Relaxed structures from a DFT study of C on O's site in SnO2 (P42/mnm)

They can include metastable forms and reference structures, such as a clean host or a free molecule. Learned potentials proposed many of the starting structures, and made any amorphous part.

A periodic cell (CO79Sn40, charge +2), relaxed in HSE06:
120
Lattice="9.5091 -4.7546 -6.3757 -4.7546 -9.5091 6.3757 -9.5091 4.7546 -6.3757" pbc="T T T"
O 0.92 -0.921 -11.15
O 1.427 -3.349 -9.586
O -1.452 -1.469 -9.561
O -3.289 1.467 -9.563
O -3.786 -5.688 -8.001
O 3.795 -3.899 -8.019
Sn 2.365 -2.393 -7.979
Sn -2.413 -2.335 -7.956
O -3.861 -0.908 -7.977
O 0.915 -0.934 -7.979
O -5.656 0.982 -7.998
O -0.972 -3.82 -7.913
O -6.349 -1.313 -6.497
Sn -4.753 -9.505 -6.368
O -3.316 -8.029 -6.366
O -1.454 -6.212 -6.375
O 3.288 -6.247 -6.42
Sn -4.678 -4.797 -6.434
Sn 0.013 -4.764 -6.365
Sn 4.737 -4.744 -6.386
O 1.452 -3.307 -6.388
O 6.211 -3.266 -6.381
O -1.475 -1.451 -6.369
Sn -4.803 0.012 -6.393
Sn -0.002 -0.006 -6.378
O -8.065 1.427 -6.37
O -3.322 1.459 -6.358
O -3.35 -3.272 -6.348
Sn -7.94 -1.874 -5.038
O -5.682 -8.582 -4.784
O -0.946 -8.623 -4.77
O 3.844 -8.58 -4.768
Sn -7.13 -7.125 -4.77
Sn -2.371 -7.146 -4.782
Sn 2.387 -7.129 -4.781
Sn 7.11 -7.104 -4.777
O 0.926 -5.684 -4.792
O 5.664 -5.658 -4.794
O -3.861 -5.629 -4.779
O -0.926 -3.832 -4.795
O 3.82 -3.83 -4.803
Sn -2.366 -2.372 -4.767
Sn 2.364 -2.375 -4.787
O -3.853 -0.926 -4.791
O 0.912 -0.927 -4.784
Sn -7.149 2.374 -4.778
O -5.749 0.834 -4.733
O -5.573 -3.575 -4.52
C -6.141 -2.502 -4.173
O -1.452 -11.009 -3.189
Sn -4.763 -9.502 -3.186
Sn 0.011 -9.53 -3.192
Sn 4.765 -9.499 -3.189
O 1.465 -8.062 -3.199
O 6.229 -8.056 -3.181
O -3.328 -8.023 -3.19
O -6.187 -6.185 -3.187
O -1.484 -6.2 -3.197
O 3.305 -6.195 -3.218
Sn -9.511 -4.756 -3.182
Sn -0.006 -4.758 -3.219
Sn 4.746 -4.725 -3.2
O -3.261 -3.321 -3.158
O 1.448 -3.301 -3.197
O -8.163 -3.207 -3.162
O -10.915 -1.478 -3.203
O -1.477 -1.417 -3.188
Sn -4.638 0.075 -3.194
O -3.251 1.5 -3.184
Sn -4.643 -4.841 -3.071
O -5.796 -1.855 -3.104
Sn -9.614 0.075 -3.111
O -0.947 -3.786 -1.652
Sn 2.416 -11.853 -1.576
O 0.937 -10.438 -1.598
O -5.683 -8.591 -1.59
O -0.934 -8.636 -1.61
O 3.862 -8.583 -1.571
Sn -2.341 -7.177 -1.592
Sn -7.137 -7.133 -1.583
Sn 2.393 -7.122 -1.64
O -8.573 -5.663 -1.587
O 0.859 -5.681 -1.621
O -10.451 -3.871 -1.567
O -5.708 -3.923 -1.551
Sn -11.862 -2.409 -1.591
Sn 2.367 -2.374 -1.611
Sn -2.386 -2.337 -1.588
O -8.555 -0.9 -1.625
O -3.793 -0.862 -1.587
O 0.917 -0.921 -1.588
O -3.769 -5.706 -1.505
Sn -7.216 -2.497 -1.534
O 1.402 -8.047 -0.072
Sn -0.097 -4.664 -0.091
O -1.453 -10.993 -0.012
O 3.309 -10.888 0.039
Sn -0.005 -9.552 -0.009
O -3.277 -8.08 -0.001
O -10.973 -6.255 0.008
O -6.191 -6.223 0.005
O -1.422 -6.225 0.01
Sn -9.534 -4.801 0.018
Sn -4.746 -4.759 0.042
O -3.288 -3.294 0.005
O -1.434 -1.472 0.014
O -8.1 -3.328 0.059
O 0.935 -10.416 1.601
O -5.657 -8.577 1.595
O -0.872 -8.546 1.577
Sn -2.391 -7.152 1.588
Sn -7.101 -7.119 1.587
O -8.591 -5.701 1.601
O -3.809 -5.674 1.612
O -0.913 -3.863 1.594
O -1.469 -10.947 3.172
Sn -4.75 -9.502 3.189
O -3.274 -8.063 3.189
O -6.187 -6.193 3.195
O -5.659 -8.565 4.793

A periodic cell (CO79Sn40, charge -1, net moment 1 μB), relaxed in HSE06:
120
Lattice="9.5091 -4.7546 -6.3757 -4.7546 -9.5091 6.3757 -9.5091 4.7546 -6.3757" pbc="T T T"
O 0.866 -1.008 -11.111
O 1.476 -3.325 -9.556
O -1.47 -1.458 -9.55
Sn -0.001 -0.004 -9.558
O -3.324 1.472 -9.553
O -3.828 -5.614 -7.99
O -0.907 -3.809 -7.979
O 3.836 -3.83 -7.968
Sn -2.382 -2.379 -7.969
Sn 2.379 -2.378 -7.972
O -3.84 -0.919 -7.968
O 0.915 -0.938 -7.961
O -5.681 0.927 -7.966
C -3.32 -8.079 -6.376
O -1.398 -6.151 -6.376
O 3.304 -6.206 -6.376
Sn -4.752 -4.755 -6.376
Sn 4.756 -4.752 -6.376
Sn 0.011 -4.742 -6.376
O -3.308 -3.284 -6.376
O 1.469 -3.301 -6.376
O 6.198 -3.291 -6.376
O -1.463 -1.455 -6.376
O -6.22 -1.442 -6.376
Sn -4.758 0.005 -6.376
Sn -0.002 -0.006 -6.376
O -8.049 1.44 -6.376
O -3.299 1.452 -6.376
O -0.857 -8.582 -4.761
O 3.831 -8.582 -4.786
Sn -7.129 -7.145 -4.777
Sn -2.379 -7.134 -4.785
Sn 2.376 -7.126 -4.781
Sn 7.131 -7.126 -4.775
O 0.943 -5.663 -4.773
O 5.674 -5.671 -4.781
O -3.827 -5.614 -4.762
O -5.692 -3.823 -4.789
O -0.907 -3.809 -4.773
O 3.835 -3.83 -4.784
Sn -7.134 -2.371 -4.784
Sn -2.382 -2.379 -4.783
Sn 2.379 -2.378 -4.78
O -8.596 -0.925 -4.782
O -3.84 -0.919 -4.784
O 0.915 -0.938 -4.791
O -5.681 0.927 -4.786
Sn -7.142 2.377 -4.778
O -5.758 -8.644 -4.735
O -1.449 -10.967 -3.186
Sn 0.018 -9.518 -3.187
Sn 4.745 -9.497 -3.189
O 1.473 -8.057 -3.184
O 6.196 -8.038 -3.193
O -6.21 -6.21 -3.185
O -1.459 -6.214 -3.192
O 3.303 -6.206 -3.186
Sn -9.491 -4.763 -3.189
Sn -0.003 -4.756 -3.192
Sn -4.764 -4.742 -3.187
Sn 4.752 -4.749 -3.186
O -8.037 -3.302 -3.192
O -3.313 -3.284 -3.183
O 1.476 -3.325 -3.196
O -10.969 -1.459 -3.185
O -6.206 -1.451 -3.19
O -1.47 -1.458 -3.202
Sn -9.513 -0.001 -3.184
Sn -4.757 0.005 -3.191
Sn -0.001 -0.004 -3.194
O -3.323 1.472 -3.199
O -3.306 -8.063 -3.138
Sn 2.38 -11.899 -1.599
O 0.934 -10.432 -1.59
O -5.687 -8.598 -1.585
O -0.909 -8.588 -1.593
O 3.817 -8.578 -1.587
Sn -7.127 -7.136 -1.591
Sn -2.38 -7.137 -1.593
Sn 2.375 -7.126 -1.592
O -8.574 -5.688 -1.586
O -3.829 -5.665 -1.592
O 0.913 -5.68 -1.594
O -10.366 -3.827 -1.615
O -5.678 -3.827 -1.59
O -0.927 -3.836 -1.596
Sn -11.888 -2.38 -1.591
Sn -7.133 -2.371 -1.595
Sn -2.378 -2.371 -1.601
Sn 2.367 -2.378 -1.599
O 0.866 -1.008 -1.641
O -8.566 -0.909 -1.603
O -3.835 -0.917 -1.595
O -1.45 -10.965 0
O 3.316 -10.988 0
Sn 0.004 -9.508 0
O -3.3 -8.059 0
O 1.451 -8.046 0
O -10.984 -6.195 0
O -6.199 -6.214 0
O -1.458 -6.212 0
Sn -4.749 -4.752 0
Sn -0.005 -4.754 0
Sn -9.505 -4.748 0
O -8.037 -3.299 0
O -3.3 -3.29 0
O -1.464 -1.464 0
Sn -0.021 -0.024 0
O 0.934 -10.432 1.589
O -5.687 -8.598 1.584
O -0.909 -8.588 1.592
Sn -7.127 -7.136 1.591
Sn -2.38 -7.137 1.592
O -8.574 -5.688 1.586
O -3.829 -5.665 1.592
O -0.927 -3.836 1.595
O -3.306 -8.063 3.138
O -1.449 -10.967 3.185
O -6.211 -6.21 3.185
O -5.758 -8.644 4.735

A periodic cell (CO79Sn40, charge +2), relaxed in DD-r2SCAN (24.3% exact exchange):
120
Lattice="9.4416 -4.7208 -6.343 -4.7208 -9.4416 6.343 -9.4416 4.7208 -6.343" pbc="T T T"
O 0.916 -0.917 -11.092
O 1.413 -3.323 -9.536
O -1.44 -1.458 -9.511
O -3.269 1.453 -9.512
O -3.763 -5.647 -7.954
O 3.763 -3.873 -7.978
O -5.62 0.974 -7.956
O -0.966 -3.793 -7.873
Sn 2.348 -2.378 -7.937
Sn -2.395 -2.321 -7.915
O -3.832 -0.904 -7.935
O 0.91 -0.93 -7.938
O -6.302 -1.306 -6.461
O 3.269 -6.202 -6.386
Sn -4.655 -4.755 -6.393
Sn 4.702 -4.711 -6.351
O 1.439 -3.287 -6.355
Sn -4.77 0.01 -6.359
Sn -4.719 -9.439 -6.335
O -3.294 -7.976 -6.333
O -1.441 -6.168 -6.343
Sn 0.012 -4.733 -6.333
O -3.327 -3.252 -6.316
O 6.161 -3.247 -6.348
O -1.462 -1.439 -6.336
Sn -0.004 -0.007 -6.344
O -8.012 1.414 -6.336
O -3.302 1.446 -6.325
Sn -7.895 -1.867 -5.004
O -5.645 -8.522 -4.758
Sn -2.357 -7.094 -4.757
Sn 2.369 -7.08 -4.756
Sn 7.059 -7.056 -4.751
O -3.831 -5.594 -4.755
O 0.921 -5.647 -4.767
O 5.626 -5.621 -4.768
O -0.922 -3.805 -4.77
O 3.79 -3.803 -4.776
Sn 2.345 -2.361 -4.762
O -3.824 -0.924 -4.767
O 0.907 -0.923 -4.759
Sn -7.097 2.357 -4.753
O -0.942 -8.559 -4.745
O 3.813 -8.518 -4.742
Sn -7.082 -7.077 -4.745
Sn -2.35 -2.356 -4.742
O -5.71 0.829 -4.707
O -5.521 -3.552 -4.507
C -6.092 -2.483 -4.162
O -1.439 -10.929 -3.171
Sn 0.01 -9.462 -3.175
Sn -4.73 -9.436 -3.169
Sn 4.73 -9.433 -3.17
O -3.307 -7.969 -3.172
O 1.45 -8.007 -3.182
O 6.182 -8.001 -3.164
O -1.472 -6.156 -3.18
O -6.143 -6.141 -3.171
O 3.28 -6.15 -3.2
Sn -9.446 -4.724 -3.165
Sn -0.007 -4.727 -3.202
Sn 4.711 -4.694 -3.182
O 1.434 -3.282 -3.179
O -10.84 -1.466 -3.185
O -1.466 -1.406 -3.172
Sn -4.611 0.067 -3.176
O -3.232 1.484 -3.167
Sn -4.609 -4.81 -3.057
O -3.242 -3.3 -3.141
O -8.104 -3.187 -3.15
O -5.748 -1.84 -3.092
Sn -9.544 0.072 -3.098
Sn 2.397 -11.772 -1.567
O 0.931 -10.366 -1.589
O -0.928 -8.572 -1.599
O -5.646 -8.528 -1.581
O 3.828 -8.52 -1.563
Sn -7.088 -7.083 -1.575
Sn -2.326 -7.127 -1.582
Sn 2.372 -7.072 -1.629
O -8.511 -5.624 -1.58
O 0.852 -5.645 -1.608
O -10.379 -3.84 -1.561
O -0.943 -3.758 -1.646
Sn -11.783 -2.39 -1.582
Sn 2.349 -2.359 -1.601
Sn -2.37 -2.321 -1.58
O -8.49 -0.897 -1.619
O -3.765 -0.859 -1.577
O 0.91 -0.918 -1.579
O -3.742 -5.67 -1.496
O -5.669 -3.894 -1.546
Sn -7.16 -2.477 -1.529
O 1.391 -7.996 -0.067
Sn -0.1 -4.629 -0.09
O -1.443 -10.915 -0.011
O 3.283 -10.811 0.04
Sn -0.006 -9.487 -0.008
O -3.257 -8.025 0
O -10.894 -6.209 0.009
O -6.147 -6.178 0.005
O -1.414 -6.178 0.012
Sn -9.466 -4.765 0.017
Sn -4.714 -4.726 0.043
O -3.267 -3.275 0.005
O -1.423 -1.463 0.015
O -8.042 -3.305 0.055
O 0.927 -10.347 1.595
O -5.62 -8.515 1.587
O -0.869 -8.484 1.569
Sn -7.053 -7.07 1.58
Sn -2.377 -7.102 1.581
O -8.528 -5.661 1.592
O -3.782 -5.637 1.605
O -0.911 -3.834 1.587
O -1.459 -10.869 3.156
Sn -4.718 -9.436 3.174
O -3.256 -8.009 3.174
O -6.143 -6.148 3.18
O -5.623 -8.505 4.77

A periodic cell (CO79Sn40, charge -1, net moment 1 μB), relaxed in DD-r2SCAN (24.3% exact exchange):
120
Lattice="9.4416 -4.7208 -6.343 -4.7208 -9.4416 6.343 -9.4416 4.7208 -6.343" pbc="T T T"
O 0.858 -1.008 -11.052
O 1.465 -3.306 -9.507
O -1.458 -1.448 -9.5
Sn -0.001 -0.006 -9.509
O -3.303 1.46 -9.503
O -3.795 -5.575 -7.949
O -0.902 -3.782 -7.937
O 3.807 -3.803 -7.927
Sn -2.365 -2.364 -7.927
Sn 2.363 -2.362 -7.931
O -3.81 -0.915 -7.926
O 0.911 -0.934 -7.92
O -5.642 0.921 -7.925
C -3.3 -8.026 -6.343
O 3.283 -6.162 -6.343
O -1.386 -6.108 -6.343
Sn -4.716 -4.724 -6.343
Sn 0.014 -4.708 -6.343
Sn 4.722 -4.72 -6.343
O -3.286 -3.264 -6.343
O 1.458 -3.28 -6.343
O 6.151 -3.269 -6.343
O -6.172 -1.432 -6.343
O -1.45 -1.444 -6.343
Sn -4.723 0.004 -6.343
Sn -0.001 -0.007 -6.343
O -7.992 1.425 -6.343
O -3.277 1.439 -6.343
O 3.802 -8.521 -4.761
Sn -7.079 -7.095 -4.752
Sn -2.362 -7.086 -4.76
Sn 2.36 -7.077 -4.756
O 5.636 -5.634 -4.756
O -5.652 -3.797 -4.765
O 3.807 -3.803 -4.759
Sn -7.082 -2.356 -4.759
Sn -2.365 -2.364 -4.758
Sn 2.363 -2.362 -4.755
O -8.532 -0.922 -4.757
O -3.81 -0.915 -4.759
O 0.911 -0.934 -4.766
O -5.642 0.921 -4.761
Sn -7.091 2.358 -4.753
O -5.724 -8.586 -4.71
O -0.85 -8.517 -4.736
Sn 7.081 -7.077 -4.75
O -3.795 -5.575 -4.736
O 0.939 -5.626 -4.748
O -0.902 -3.782 -4.748
O -1.437 -10.888 -3.169
Sn 0.019 -9.451 -3.17
Sn 4.712 -9.431 -3.172
O 1.462 -8.003 -3.166
O 6.15 -7.984 -3.176
O -6.164 -6.166 -3.169
O -1.446 -6.169 -3.174
O 3.283 -6.162 -3.169
Sn -9.423 -4.73 -3.172
Sn -4.73 -4.71 -3.17
Sn -0.003 -4.724 -3.176
Sn 4.719 -4.717 -3.169
O -7.98 -3.283 -3.176
O -3.292 -3.263 -3.166
O 1.465 -3.306 -3.179
O -10.888 -1.448 -3.168
O -6.159 -1.441 -3.174
O -1.458 -1.448 -3.186
Sn -9.444 -0.003 -3.167
Sn -4.723 0.004 -3.174
Sn -0.001 -0.006 -3.177
O -3.303 1.46 -3.183
O -3.285 -8.009 -3.122
Sn 2.363 -11.816 -1.59
O 0.93 -10.361 -1.581
O -5.649 -8.537 -1.577
O -0.904 -8.526 -1.584
O 3.789 -8.518 -1.578
Sn -7.077 -7.087 -1.583
Sn -2.362 -7.087 -1.584
Sn 2.359 -7.077 -1.584
O -8.511 -5.649 -1.577
O -3.8 -5.628 -1.584
O 0.909 -5.643 -1.586
O -10.291 -3.796 -1.607
O -5.639 -3.8 -1.582
O -0.922 -3.808 -1.588
Sn -11.803 -2.365 -1.582
Sn -7.081 -2.357 -1.587
Sn -2.361 -2.356 -1.593
Sn 2.351 -2.363 -1.59
O 0.858 -1.008 -1.633
O -8.502 -0.905 -1.594
O -3.805 -0.913 -1.587
O -1.438 -10.886 0
O 3.296 -10.911 0
Sn 0.004 -9.441 0
O -3.277 -8.005 0
O 1.44 -7.992 0
O -6.153 -6.17 0
O -1.445 -6.167 0
O -10.905 -6.149 0
Sn -9.438 -4.714 0
Sn -4.715 -4.72 0
Sn -0.004 -4.721 0
O -7.98 -3.279 0
O -3.279 -3.27 0
O -1.454 -1.456 0
Sn -0.025 -0.029 0
O 0.93 -10.361 1.581
O -5.649 -8.537 1.577
O -0.904 -8.526 1.585
Sn -7.077 -7.087 1.583
Sn -2.362 -7.087 1.585
O -8.511 -5.649 1.578
O -3.8 -5.628 1.584
O -0.922 -3.808 1.588
O -3.285 -8.009 3.122
O -1.437 -10.888 3.17
O -6.164 -6.166 3.169
O -5.724 -8.586 4.71

A periodic cell (CO79Sn40, charge +2), relaxed in r2SCAN:
120
Lattice="9.5192 -4.7596 -6.4013 -4.7596 -9.5192 6.4013 -9.5192 4.7596 -6.4013" pbc="T T T"
O 0.922 -0.922 -11.194
O 1.426 -3.348 -9.624
O -1.452 -1.471 -9.598
O -3.295 1.466 -9.599
O 3.792 -3.907 -8.05
O -3.794 -5.693 -8.029
Sn 2.367 -2.396 -8.01
Sn -2.415 -2.341 -7.988
O -3.866 -0.912 -8.007
O 0.917 -0.936 -8.011
O -5.662 0.984 -8.03
O -0.973 -3.827 -7.946
Sn -4.693 -4.796 -6.453
O -6.356 -1.316 -6.519
Sn -4.759 -9.517 -6.393
O -3.322 -8.04 -6.392
O 3.296 -6.255 -6.444
O -1.454 -6.218 -6.4
Sn 0.013 -4.771 -6.391
Sn 4.741 -4.749 -6.41
O -3.356 -3.276 -6.373
O 1.452 -3.311 -6.412
O 6.213 -3.272 -6.406
O -1.475 -1.453 -6.395
Sn -4.809 0.011 -6.417
Sn -0.004 -0.007 -6.403
O -8.075 1.427 -6.395
O -3.329 1.459 -6.383
Sn -7.953 -1.87 -5.054
O -5.691 -8.593 -4.803
O -0.95 -8.631 -4.789
O 3.845 -8.589 -4.785
Sn -2.377 -7.152 -4.801
Sn -7.14 -7.135 -4.788
Sn 2.389 -7.137 -4.799
Sn 7.117 -7.114 -4.796
O 0.928 -5.692 -4.811
O 5.671 -5.666 -4.812
O -3.864 -5.639 -4.799
O -0.929 -3.837 -4.815
O 3.822 -3.835 -4.82
Sn -2.369 -2.375 -4.786
Sn 2.366 -2.379 -4.806
O -3.857 -0.93 -4.811
O 0.913 -0.929 -4.803
O -5.763 0.829 -4.751
Sn -7.156 2.378 -4.797
O -5.577 -3.585 -4.547
C -6.145 -2.504 -4.196
O -1.451 -11.021 -3.2
Sn -4.77 -9.513 -3.198
Sn 0.01 -9.54 -3.204
Sn 4.768 -9.511 -3.2
O 1.464 -8.072 -3.212
O 6.234 -8.068 -3.193
O -3.336 -8.032 -3.201
O -6.196 -6.191 -3.2
O -1.487 -6.205 -3.21
O 3.307 -6.201 -3.229
Sn -9.523 -4.762 -3.194
Sn -0.007 -4.765 -3.232
Sn 4.751 -4.732 -3.211
O -3.267 -3.326 -3.17
O 1.447 -3.307 -3.209
O -8.167 -3.212 -3.18
O -10.93 -1.481 -3.216
O -1.479 -1.419 -3.2
Sn -4.65 0.067 -3.205
O -3.26 1.499 -3.196
Sn -4.647 -4.849 -3.084
O -5.792 -1.863 -3.115
Sn -9.621 0.071 -3.127
O -0.948 -3.791 -1.66
Sn 2.416 -11.868 -1.582
O 0.939 -10.449 -1.604
O -5.692 -8.599 -1.595
O -0.935 -8.644 -1.615
O 3.861 -8.59 -1.578
Sn -2.345 -7.186 -1.598
Sn -7.146 -7.14 -1.589
Sn 2.391 -7.131 -1.645
O -8.58 -5.667 -1.593
O 0.859 -5.693 -1.628
O -10.463 -3.873 -1.574
O -5.718 -3.93 -1.558
Sn -11.879 -2.41 -1.596
Sn 2.369 -2.378 -1.617
Sn -2.389 -2.341 -1.594
O -8.56 -0.903 -1.631
O -3.795 -0.863 -1.592
O 0.917 -0.924 -1.593
O -3.773 -5.715 -1.509
Sn -7.22 -2.498 -1.541
O 1.41 -8.061 -0.065
Sn -0.098 -4.671 -0.091
O -1.454 -11.004 -0.011
O 3.308 -10.9 0.04
Sn -0.004 -9.562 -0.008
O -3.283 -8.092 -0.001
O -10.983 -6.262 0.008
O -6.198 -6.231 0.006
O -1.426 -6.233 0.011
Sn -9.544 -4.804 0.018
Sn -4.753 -4.765 0.044
O -3.294 -3.301 0.005
O -1.434 -1.476 0.014
O -8.109 -3.331 0.059
O 0.935 -10.43 1.609
O -5.666 -8.587 1.602
O -0.872 -8.55 1.584
Sn -2.398 -7.161 1.595
Sn -7.111 -7.129 1.595
O -8.6 -5.708 1.607
O -3.814 -5.682 1.619
O -0.919 -3.866 1.6
O -1.471 -10.958 3.185
Sn -4.756 -9.514 3.203
O -3.281 -8.074 3.203
O -6.195 -6.201 3.209
O -5.669 -8.575 4.814

A periodic cell (CO79Sn40, charge -1, net moment 1 μB), relaxed in r2SCAN:
120
Lattice="9.5192 -4.7596 -6.4013 -4.7596 -9.5192 6.4013 -9.5192 4.7596 -6.4013" pbc="T T T"
O 0.865 -1.014 -11.155
O 1.478 -3.333 -9.594
O -1.471 -1.46 -9.588
Sn -0.001 -0.006 -9.596
O -3.329 1.473 -9.591
O -3.828 -5.621 -8.021
O -0.908 -3.813 -8.011
O 3.84 -3.835 -8
Sn -2.385 -2.383 -8.001
Sn 2.383 -2.381 -8.004
O -3.843 -0.922 -7.999
O 0.917 -0.942 -7.993
O -5.687 0.928 -7.998
C -3.325 -8.09 -6.401
O -1.398 -6.159 -6.401
O 3.309 -6.213 -6.401
Sn -4.757 -4.761 -6.401
Sn 4.762 -4.759 -6.401
Sn 0.013 -4.748 -6.401
O -3.313 -3.29 -6.401
O 1.471 -3.307 -6.401
O 6.203 -3.296 -6.401
O -1.463 -1.457 -6.401
O -6.224 -1.444 -6.401
Sn -4.762 0.004 -6.401
Sn -0.001 -0.008 -6.401
O -8.057 1.439 -6.401
O -3.303 1.452 -6.401
O -5.768 -8.657 -4.754
O -0.858 -8.589 -4.78
O 3.834 -8.592 -4.805
Sn -7.137 -7.154 -4.796
Sn -2.381 -7.144 -4.804
Sn 2.38 -7.135 -4.8
Sn 7.139 -7.135 -4.794
O 0.946 -5.671 -4.792
O 5.682 -5.68 -4.799
O -3.827 -5.621 -4.781
O -5.699 -3.829 -4.808
O -0.908 -3.813 -4.792
O 3.839 -3.835 -4.803
Sn -7.141 -2.375 -4.803
Sn -2.385 -2.383 -4.802
Sn 2.383 -2.381 -4.799
O -8.604 -0.928 -4.8
O -3.843 -0.922 -4.803
O 0.917 -0.942 -4.809
O -5.687 0.928 -4.805
Sn -7.149 2.378 -4.797
O -1.449 -10.978 -3.198
Sn 0.019 -9.529 -3.2
Sn 4.75 -9.508 -3.201
O -3.31 -8.074 -3.152
O 1.474 -8.068 -3.196
O 6.201 -8.049 -3.205
O -6.215 -6.218 -3.198
O -1.459 -6.221 -3.204
O 3.309 -6.214 -3.198
Sn -9.5 -4.77 -3.201
Sn -0.003 -4.762 -3.205
Sn 4.757 -4.756 -3.198
Sn -4.769 -4.749 -3.2
O -8.045 -3.308 -3.205
O -3.318 -3.29 -3.196
O 1.478 -3.333 -3.208
O -10.978 -1.461 -3.197
O -6.21 -1.454 -3.203
O -1.471 -1.46 -3.215
Sn -9.522 -0.003 -3.196
Sn -4.762 0.004 -3.203
Sn -0.001 -0.006 -3.207
O -3.329 1.473 -3.212
Sn 2.383 -11.913 -1.605
O 0.937 -10.445 -1.595
O -5.694 -8.608 -1.591
O -0.911 -8.597 -1.6
O 3.82 -8.589 -1.593
Sn -7.134 -7.145 -1.597
Sn -2.382 -7.146 -1.599
Sn 2.378 -7.135 -1.598
O -8.582 -5.696 -1.592
O -3.832 -5.674 -1.599
O 0.915 -5.688 -1.6
O -10.377 -3.829 -1.621
O -5.685 -3.832 -1.596
O -0.929 -3.84 -1.602
Sn -11.9 -2.384 -1.597
Sn -7.14 -2.376 -1.601
Sn -2.38 -2.376 -1.607
Sn 2.37 -2.382 -1.604
O 0.865 -1.014 -1.647
O -8.573 -0.911 -1.609
O -3.837 -0.92 -1.601
O -1.45 -10.977 0
O 3.323 -11.002 0
Sn 0.004 -9.519 0
O -3.304 -8.07 0
O 1.451 -8.056 0
O -10.996 -6.2 0
O -6.203 -6.222 0
O -1.458 -6.219 0
Sn -9.515 -4.754 0
Sn -4.754 -4.759 0
Sn -0.005 -4.76 0
O -8.045 -3.305 0
O -3.305 -3.296 0
O -1.466 -1.468 0
Sn -0.023 -0.027 0
O 0.937 -10.445 1.596
O -5.694 -8.608 1.591
O -0.911 -8.597 1.6
Sn -7.134 -7.145 1.598
Sn -2.382 -7.146 1.599
O -8.582 -5.696 1.592
O -3.832 -5.674 1.599
O -0.929 -3.84 1.603
O -1.449 -10.978 3.199
O -3.31 -8.074 3.153
O -6.215 -6.217 3.198
O -5.768 -8.657 4.755
